Relaxed surfaces of Cd4SeS3 (P-43m)

Miller indices refer to the conventional cell with roughly a = 5.9 Å. A slab's termination, or an adsorbate's site, needn't be the most stable one. Unless it was free, the lattice is the bulk crystal's, which may come from another functional.

A (110) slab (12 Cd, 9 S and 3 Se atoms), relaxed in r2SCAN with the first 8 atoms held:
24
Lattice="5.9376 0 0 0 8.397 0 0 0 24.9259" pbc="T T F"
Se 0 0 11.389
Cd 4.418 2.149 11.389
S 0 4.199 11.389
Cd 4.418 6.248 11.389
Cd 1.52 4.199 13.438
Cd 1.52 0 13.537
S 2.969 2.099 13.488
S 2.969 6.298 13.488
Se 0.113 4.199 6.933
S 0.055 0 7.091
Cd 4.805 2.078 7.684
Cd 4.805 6.319 7.684
Cd 1.493 0 9.162
Cd 1.42 4.199 9.219
S 2.923 2.118 9.322
S 2.923 6.279 9.322
S 5.904 0 15.564
Se 5.917 4.199 15.59
Cd 4.378 2.048 15.652
Cd 4.378 6.349 15.652
Cd 1.818 0 17.233
Cd 1.962 4.199 17.28
S 3.056 2.057 17.805
S 3.056 6.34 17.805

A (100) slab (12 Cd, 9 S and 3 Se atoms), relaxed in r2SCAN with the first 14 atoms held:
24
Lattice="5.9376 0 0 0 5.9376 0 0 0 32.1927" pbc="T T F"
Se 0 0 11.608
S 2.969 2.969 11.608
Cd 1.52 1.52 13.128
Cd 4.418 4.418 13.128
S 2.969 0 14.577
S 0 2.969 14.577
Cd 4.418 1.52 16.026
Cd 1.52 4.418 16.026
Se 0 0 17.546
S 2.969 2.969 17.546
Cd 1.52 1.52 19.065
Cd 4.418 4.418 19.065
S 2.969 0 20.514
S 0 2.969 20.514
Cd 4.49 4.49 8.364
S 2.798 0.146 8.584
S 0.146 2.798 8.584
Cd 4.4 1.516 10.071
Cd 1.516 4.4 10.071
Cd 4.458 1.485 21.979
Cd 1.485 4.458 21.979
S 3.145 3.145 23.447
Se 5.721 5.721 23.63
Cd 1.508 1.508 23.761
